Relaxed structures from a DFT study of Au on Si's site at the Lomer edge dislocation in Si (Fd-3m)

They can include metastable forms and reference structures, such as a clean host or a free molecule. Learned potentials proposed many of the starting structures, and made any amorphous part.

The defect in the dipole's cell (AuSi559, charge -1), relaxed in r2SCAN:
560
Lattice="19.118 -19.3038 -1.9265 19.1181 19.3038 1.9234 0 0 15.3992" pbc="T T T"
Si 29.318 -4.66 -0.134
Si 19.203 -17.248 0
Si 21.218 -15.867 -0.001
Si 17.4 -15.831 0.005
Si 15.895 -11.681 0
Si 19.631 -11.738 0
Si 23.467 -11.739 0
Si 12.128 -11.557 0
Si 25.444 -10.379 0.001
Si 10.195 -10.293 0
Si 14.051 -10.294 0
Si 17.784 -10.32 -0.001
Si 21.553 -10.345 -0.001
Si 8.274 -6.474 0
Si 12.116 -6.473 0
Si 15.827 -6.31 0
Si 19.531 -6.194 -0.001
Si 23.402 -6.16 -0.006
Si 27.344 -6.055 -0.018
Si 31.287 -6.06 -0.013
Si 10.195 -5.239 0
Si 6.492 -5.024 0
Si 13.899 -5.024 0
Si 17.578 -4.816 -0.002
Si 21.394 -4.804 -0.005
Si 25.288 -4.727 -0.025
Si 33.341 -4.729 -0.023
Si 9.004 -1.246 0
Si 11.386 -1.247 0
Si 5.415 -0.766 0.001
Si 14.974 -0.765 -0.001
Si 1.548 -0.706 0.001
Si 18.843 -0.707 -0.001
Si 22.711 -0.657 -0.005
Si 35.916 -0.657 -0.006
Si 26.607 -0.522 -0.041
Si 32.022 -0.52 -0.038
Si 29.315 -3.09 1.796
Si 18.847 -18.593 1.923
Si 17.586 -14.48 1.929
Si 21.396 -14.497 1.925
Si 19.535 -13.103 1.927
Si 23.395 -13.138 1.925
Si 15.826 -12.994 1.925
Si 10.196 -9.012 1.925
Si 14.051 -9.01 1.925
Si 17.785 -8.984 1.924
Si 21.555 -8.952 1.922
Si 25.446 -8.941 1.923
Si 29.314 -8.93 1.92
Si 8.264 -7.748 1.925
Si 12.127 -7.747 1.925
Si 15.895 -7.623 1.925
Si 19.628 -7.561 1.923
Si 23.472 -7.565 1.919
Si 27.371 -7.494 1.917
Si 10.194 -3.993 1.925
Si 6.583 -3.723 1.925
Si 13.807 -3.722 1.924
Si 17.39 -3.459 1.923
Si 21.218 -3.433 1.92
Si 25.167 -3.34 1.908
Si 33.461 -3.341 1.91
Si 8.505 -2.479 1.924
Si 11.884 -2.48 1.925
Si 4.987 -2.099 1.925
Si 15.403 -2.098 1.923
Si 19.199 -2.052 1.922
Si 23.058 -2.016 1.916
Si 35.569 -2.016 1.916
Si 27.049 -1.876 1.876
Si 31.58 -1.875 1.879
Si 7.941 1.894 1.925
Si 12.449 1.893 1.925
Si 3.941 2.021 1.926
Si 16.45 2.021 1.925
Si 20.306 2.057 1.925
Si 24.089 2.113 1.928
Si 34.54 2.114 1.929
Si 27.625 2.473 1.91
Si 31.003 2.472 1.91
Si 10.195 3.108 1.926
Si 6.046 3.341 1.925
Si 14.344 3.341 1.926
Si 18.29 3.437 1.926
Si 22.11 3.471 1.93
Si 25.703 3.72 1.922
Si 32.925 3.72 1.922
Si 29.315 3.988 1.92
Si 8.257 7.478 1.926
Si 12.133 7.477 1.926
Si 16.042 7.564 1.927
Si 19.878 7.565 1.926
Si 23.614 7.622 1.924
Si 27.382 7.746 1.924
Si 10.195 8.918 1.925
Si 14.064 8.924 1.928
Si 17.956 8.957 1.926
Si 21.725 8.984 1.924
Si 25.458 9.009 1.924
Si 23.682 12.993 1.924
Si 16.108 13.142 1.923
Si 19.977 13.109 1.925
Si 18.115 14.499 1.921
Si 21.93 14.487 1.924
Si 19.196 -17.251 3.849
Si 21.213 -15.869 3.848
Si 17.388 -15.842 3.849
Si 15.895 -11.681 3.849
Si 19.634 -11.734 3.849
Si 12.127 -11.559 3.849
Si 10.196 -10.293 3.85
Si 14.05 -10.295 3.849
Si 17.784 -10.319 3.849
Si 21.556 -10.341 3.848
Si 8.274 -6.473 3.85
Si 12.116 -6.472 3.849
Si 15.829 -6.309 3.849
Si 19.534 -6.193 3.848
Si 23.402 -6.162 3.845
Si 27.352 -6.031 3.832
Si 31.275 -6.033 3.833
Si 10.195 -5.239 3.849
Si 6.49 -5.024 3.85
Si 13.9 -5.024 3.849
Si 17.581 -4.815 3.848
Si 21.398 -4.804 3.846
Si 25.291 -4.731 3.839
Si 33.336 -4.733 3.841
Si 29.314 -4.569 3.793
Si 9.004 -1.246 3.849
Si 11.386 -1.246 3.85
Si 14.979 -0.766 3.849
Si 1.538 -0.71 3.85
Si 18.852 -0.71 3.848
Si 22.728 -0.667 3.845
Si 35.9 -0.667 3.845
Si 26.674 -0.55 3.831
Si 31.955 -0.55 3.833
Si 7.546 0.543 3.85
Si 12.843 0.543 3.85
Si 16.786 0.667 3.849
Si 20.661 0.711 3.848
Si 24.535 0.768 3.843
Si 34.094 0.769 3.843
Si 28.122 1.247 3.842
Si 30.505 1.247 3.842
Si 25.611 5.022 3.847
Si 33.017 5.022 3.846
Si 29.314 5.233 3.846
Si 23.683 6.31 3.849
Si 27.394 6.47 3.848
Si 31.233 6.471 3.848
Si 17.955 10.35 3.85
Si 21.725 10.32 3.849
Si 25.458 10.293 3.849
Si 16.039 11.737 3.847
Si 19.88 11.741 3.849
Si 23.615 11.68 3.849
Si 12.141 11.807 3.846
Si 22.117 15.844 3.849
Si 18.29 15.871 3.847
Si 20.309 17.252 3.847
Si 23.47 -11.734 3.85
Si 25.449 -10.37 3.851
Si 5.41 -0.767 3.85
Si 3.603 0.667 3.85
Si 10.195 4.57 3.851
Si 6.17 4.739 3.851
Si 14.219 4.738 3.851
Si 18.113 4.807 3.851
Si 21.925 4.822 3.853
Si 8.232 6.033 3.851
Si 12.157 6.032 3.852
Si 16.112 6.165 3.853
Si 19.974 6.199 3.852
Si 14.065 10.361 3.852
Si 18.846 -18.593 5.775
Si 17.585 -14.48 5.769
Si 21.395 -14.498 5.772
Si 19.535 -13.103 5.771
Si 23.395 -13.139 5.772
Si 15.826 -12.994 5.774
Si 10.195 -9.012 5.774
Si 14.052 -9.009 5.773
Si 17.786 -8.983 5.774
Si 21.557 -8.951 5.773
Si 25.454 -8.928 5.772
Si 29.313 -8.922 5.773
Si 8.263 -7.748 5.775
Si 12.127 -7.747 5.774
Si 15.895 -7.623 5.774
Si 19.63 -7.56 5.773
Si 23.473 -7.563 5.773
Si 27.382 -7.471 5.772
Si 10.194 -3.994 5.774
Si 6.583 -3.723 5.775
Si 13.807 -3.722 5.774
Si 17.392 -3.459 5.773
Si 21.221 -3.435 5.773
Si 25.169 -3.341 5.772
Si 33.458 -3.343 5.774
Si 29.314 -3.106 5.773
Si 8.505 -2.479 5.774
Si 11.884 -2.48 5.775
Si 4.985 -2.1 5.775
Si 15.404 -2.099 5.774
Si 19.202 -2.053 5.774
Si 23.061 -2.018 5.773
Si 35.565 -2.019 5.773
Si 27.061 -1.888 5.772
Si 31.567 -1.888 5.774
Si 7.939 1.893 5.775
Si 12.45 1.893 5.775
Si 3.937 2.02 5.775
Si 16.453 2.02 5.774
Si 20.312 2.053 5.774
Si 24.11 2.095 5.773
Si 34.518 2.097 5.773
Si 27.625 2.474 5.772
Si 31.002 2.473 5.773
Si 10.194 3.108 5.775
Si 6.044 3.34 5.775
Si 14.345 3.34 5.775
Si 18.294 3.435 5.775
Si 22.121 3.46 5.774
Si 25.705 3.721 5.773
Si 32.922 3.722 5.773
Si 29.314 3.989 5.773
Si 8.258 7.484 5.775
Si 12.132 7.483 5.775
Si 16.039 7.568 5.778
Si 19.876 7.568 5.774
Si 23.615 7.623 5.773
Si 27.383 7.745 5.773
Si 10.195 8.928 5.775
Si 14.061 8.933 5.779
Si 17.954 8.96 5.775
Si 21.725 8.984 5.774
Si 25.459 9.008 5.774
Si 23.68 12.994 5.773
Si 16.107 13.14 5.772
Si 19.974 13.11 5.774
Si 18.11 14.5 5.772
Si 21.927 14.487 5.773
Si 19.202 -17.248 7.698
Si 21.217 -15.868 7.697
Si 17.399 -15.832 7.692
Si 15.895 -11.681 7.699
Si 19.632 -11.737 7.697
Si 23.469 -11.735 7.694
Si 12.128 -11.557 7.698
Si 25.448 -10.371 7.693
Si 10.195 -10.293 7.699
Si 14.051 -10.294 7.698
Si 17.784 -10.32 7.698
Si 21.554 -10.343 7.697
Si 8.274 -6.473 7.7
Si 12.116 -6.472 7.699
Si 15.828 -6.31 7.699
Si 19.534 -6.193 7.698
Si 23.402 -6.163 7.7
Si 27.352 -6.032 7.712
Si 31.275 -6.033 7.714
Si 10.194 -5.239 7.699
Si 6.49 -5.024 7.7
Si 13.9 -5.024 7.699
Si 17.58 -4.816 7.698
Si 21.398 -4.804 7.7
Si 25.291 -4.731 7.705
Si 33.335 -4.733 7.707
Si 9.003 -1.246 7.699
Si 11.386 -1.247 7.699
Si 5.41 -0.767 7.7
Si 14.979 -0.766 7.698
Si 1.538 -0.71 7.7
Si 18.852 -0.71 7.699
Si 22.727 -0.668 7.701
Si 35.9 -0.667 7.7
Si 26.674 -0.55 7.712
Si 31.954 -0.55 7.714
Si 7.545 0.542 7.699
Si 12.843 0.542 7.699
Si 3.603 0.666 7.7
Si 16.787 0.667 7.699
Si 20.662 0.71 7.699
Si 24.534 0.768 7.702
Si 34.094 0.768 7.702
Si 28.122 1.247 7.704
Si 30.505 1.247 7.704
Si 10.195 4.571 7.699
Si 6.171 4.74 7.699
Si 14.219 4.739 7.699
Si 18.113 4.806 7.698
Si 21.925 4.822 7.694
Si 25.611 5.021 7.699
Si 33.016 5.021 7.699
Si 29.314 5.233 7.7
Si 8.233 6.034 7.699
Si 12.157 6.034 7.699
Si 16.113 6.164 7.699
Si 19.974 6.199 7.696
Si 23.683 6.309 7.698
Si 27.395 6.47 7.698
Si 31.233 6.47 7.697
Si 21.723 10.321 7.698
Si 25.457 10.293 7.698
Si 14.055 10.376 7.7
Si 17.952 10.351 7.7
Si 16.036 11.74 7.7
Si 19.878 11.743 7.699
Si 23.613 11.681 7.698
Si 12.127 11.832 7.7
Si 22.115 15.843 7.699
Si 18.288 15.869 7.699
Si 20.306 17.25 7.699
Si 29.313 -4.569 7.753
Si 18.856 -18.591 9.624
Si 17.585 -14.481 9.622
Si 21.396 -14.497 9.621
Si 19.535 -13.104 9.622
Si 23.396 -13.138 9.62
Si 15.826 -12.994 9.624
Si 10.196 -9.013 9.624
Si 14.051 -9.01 9.623
Si 17.785 -8.984 9.623
Si 21.554 -8.953 9.622
Si 25.444 -8.943 9.62
Si 29.313 -8.93 9.626
Si 8.263 -7.749 9.624
Si 12.127 -7.748 9.623
Si 15.894 -7.623 9.623
Si 19.628 -7.562 9.623
Si 23.47 -7.566 9.625
Si 27.369 -7.496 9.626
Si 10.194 -3.994 9.624
Si 6.583 -3.723 9.624
Si 13.807 -3.723 9.624
Si 17.39 -3.459 9.623
Si 21.218 -3.433 9.625
Si 25.167 -3.34 9.636
Si 33.46 -3.341 9.637
Si 8.505 -2.48 9.624
Si 11.884 -2.48 9.624
Si 4.987 -2.1 9.625
Si 15.403 -2.099 9.623
Si 19.199 -2.052 9.625
Si 23.058 -2.016 9.63
Si 35.568 -2.016 9.629
Si 7.941 1.893 9.623
Si 12.449 1.893 9.623
Si 3.94 2.021 9.624
Si 16.45 2.021 9.623
Si 20.306 2.056 9.622
Si 24.089 2.113 9.617
Si 34.539 2.113 9.618
Si 27.625 2.473 9.635
Si 31.003 2.471 9.636
Si 10.194 3.108 9.623
Si 6.045 3.341 9.623
Si 14.344 3.34 9.623
Si 18.291 3.436 9.623
Si 22.109 3.471 9.617
Si 25.703 3.72 9.624
Si 32.925 3.72 9.624
Si 29.315 3.988 9.626
Si 8.258 7.483 9.623
Si 12.132 7.483 9.623
Si 16.039 7.568 9.622
Si 19.878 7.565 9.622
Si 23.614 7.622 9.623
Si 27.382 7.746 9.622
Si 10.195 8.927 9.624
Si 14.06 8.933 9.621
Si 17.955 8.959 9.623
Si 21.725 8.984 9.623
Si 25.458 9.009 9.622
Si 23.68 12.993 9.623
Si 16.107 13.14 9.627
Si 19.974 13.11 9.625
Si 18.11 14.5 9.626
Si 21.927 14.487 9.624
Si 29.314 -3.09 9.75
Si 27.048 -1.875 9.667
Si 31.579 -1.876 9.669
Si 19.204 -17.246 11.548
Si 21.219 -15.866 11.547
Si 17.399 -15.833 11.548
Si 15.895 -11.681 11.549
Si 19.631 -11.738 11.548
Si 23.467 -11.739 11.545
Si 12.128 -11.558 11.549
Si 25.444 -10.379 11.545
Si 10.195 -10.293 11.549
Si 14.051 -10.294 11.549
Si 17.784 -10.32 11.548
Si 21.553 -10.345 11.547
Si 8.274 -6.474 11.549
Si 12.116 -6.473 11.548
Si 15.826 -6.311 11.548
Si 19.531 -6.194 11.547
Si 23.401 -6.162 11.55
Si 10.195 -5.24 11.549
Si 6.491 -5.025 11.549
Si 13.898 -5.024 11.549
Si 17.577 -4.816 11.548
Si 9.004 -1.246 11.548
Si 11.385 -1.247 11.549
Si 5.415 -0.766 11.549
Si 14.974 -0.765 11.548
Si 1.547 -0.707 11.55
Si 18.842 -0.707 11.548
Si 7.548 0.543 11.549
Si 12.841 0.543 11.548
Si 3.609 0.668 11.549
Si 16.781 0.668 11.548
Si 20.65 0.713 11.547
Si 24.506 0.793 11.538
Si 34.119 0.792 11.539
Si 10.195 4.57 11.547
Si 6.171 4.739 11.547
Si 14.219 4.738 11.548
Si 18.112 4.807 11.547
Si 21.924 4.823 11.546
Si 25.61 5.022 11.549
Si 33.017 5.022 11.548
Si 29.314 5.239 11.547
Si 8.232 6.033 11.547
Si 12.157 6.032 11.547
Si 16.111 6.165 11.547
Si 19.974 6.199 11.547
Si 23.682 6.31 11.548
Si 27.392 6.472 11.547
Si 31.235 6.472 11.546
Si 17.955 10.349 11.549
Si 21.724 10.32 11.548
Si 25.458 10.292 11.548
Si 14.064 10.361 11.548
Si 19.88 11.741 11.549
Si 23.614 11.68 11.548
Si 22.117 15.843 11.549
Si 20.309 17.251 11.55
Si 27.341 -6.058 11.56
Si 31.284 -6.058 11.562
Si 21.393 -4.805 11.551
Si 25.286 -4.728 11.569
Si 33.339 -4.728 11.571
Si 22.71 -0.657 11.551
Si 35.915 -0.658 11.551
Si 26.604 -0.52 11.583
Si 32.019 -0.523 11.588
Si 28.118 1.227 11.554
Si 30.508 1.226 11.555
Si 16.038 11.737 11.553
Si 12.139 11.808 11.555
Si 18.29 15.87 11.552
Si 29.31 -4.66 11.679
Si 18.857 -18.59 13.473
Si 17.585 -14.48 13.475
Si 21.396 -14.497 13.473
Si 19.535 -13.104 13.474
Si 23.396 -13.139 13.473
Si 15.826 -12.993 13.474
Si 10.195 -9.013 13.474
Si 14.051 -9.01 13.474
Si 17.784 -8.984 13.473
Si 21.552 -8.955 13.472
Si 25.438 -8.953 13.472
Si 29.313 -8.94 13.473
Si 8.263 -7.748 13.474
Si 12.127 -7.748 13.474
Si 15.894 -7.623 13.474
Si 19.627 -7.562 13.473
Si 23.469 -7.569 13.472
Si 27.36 -7.516 13.472
Si 10.196 -3.994 13.474
Si 6.588 -3.724 13.474
Si 13.804 -3.723 13.474
Si 17.38 -3.459 13.473
Si 21.193 -3.43 13.472
Si 25.133 -3.291 13.471
Si 33.495 -3.292 13.474
Au 29.311 -2.951 13.472
Si 8.508 -2.48 13.474
Si 11.883 -2.48 13.474
Si 4.995 -2.099 13.475
Si 15.396 -2.098 13.473
Si 19.183 -2.052 13.473
Si 23.025 -2.019 13.472
Si 35.601 -2.021 13.473
Si 27.026 -1.882 13.468
Si 31.598 -1.884 13.477
Si 7.941 1.894 13.474
Si 12.448 1.894 13.474
Si 3.942 2.022 13.474
Si 16.448 2.022 13.473
Si 20.304 2.058 13.473
Si 24.088 2.113 13.473
Si 34.538 2.113 13.472
Si 27.631 2.476 13.472
Si 30.997 2.476 13.473
Si 10.195 3.108 13.473
Si 6.046 3.341 13.473
Si 14.343 3.341 13.474
Si 18.289 3.437 13.473
Si 22.11 3.471 13.473
Si 25.705 3.718 13.473
Si 32.923 3.719 13.472
Si 29.314 3.996 13.472
Si 8.257 7.477 13.473
Si 12.133 7.477 13.473
Si 16.041 7.564 13.473
Si 19.878 7.565 13.473
Si 23.614 7.623 13.473
Si 27.382 7.746 13.473
Si 10.195 8.917 13.474
Si 14.064 8.924 13.472
Si 17.956 8.957 13.474
Si 21.725 8.984 13.473
Si 25.458 9.009 13.473
Si 23.682 12.992 13.473
Si 16.107 13.142 13.477
Si 19.976 13.109 13.474
Si 18.114 14.499 13.477
Si 21.93 14.487 13.474
Si 7.548 0.544 15.399
Si 12.841 0.544 15.399
Si 3.609 0.668 15.4
Si 16.781 0.669 15.399
Si 20.651 0.714 15.398
Si 24.507 0.792 15.406
Si 34.121 0.793 15.407
Si 28.119 1.226 15.39
Si 30.509 1.226 15.391
Si 10.195 4.569 15.399
Si 6.171 4.738 15.399
Si 14.219 4.737 15.399
Si 18.112 4.807 15.399
Si 21.924 4.822 15.4
Si 25.61 5.022 15.396
Si 33.017 5.022 15.396
Si 29.314 5.239 15.398
Si 8.232 6.031 15.399
Si 12.157 6.031 15.399
Si 16.112 6.164 15.399
Si 19.974 6.199 15.4
Si 23.682 6.31 15.398
Si 27.393 6.472 15.398
Si 31.235 6.472 15.398
Si 17.956 10.348 15.399
Si 21.724 10.32 15.398
Si 25.458 10.293 15.398
Si 14.071 10.35 15.399
Si 16.04 11.734 15.4
Si 19.88 11.741 15.399
Si 23.614 11.68 15.398
Si 12.149 11.787 15.4
Si 22.13 15.843 15.398
Si 18.317 15.874 15.399
Si 20.327 17.252 15.398
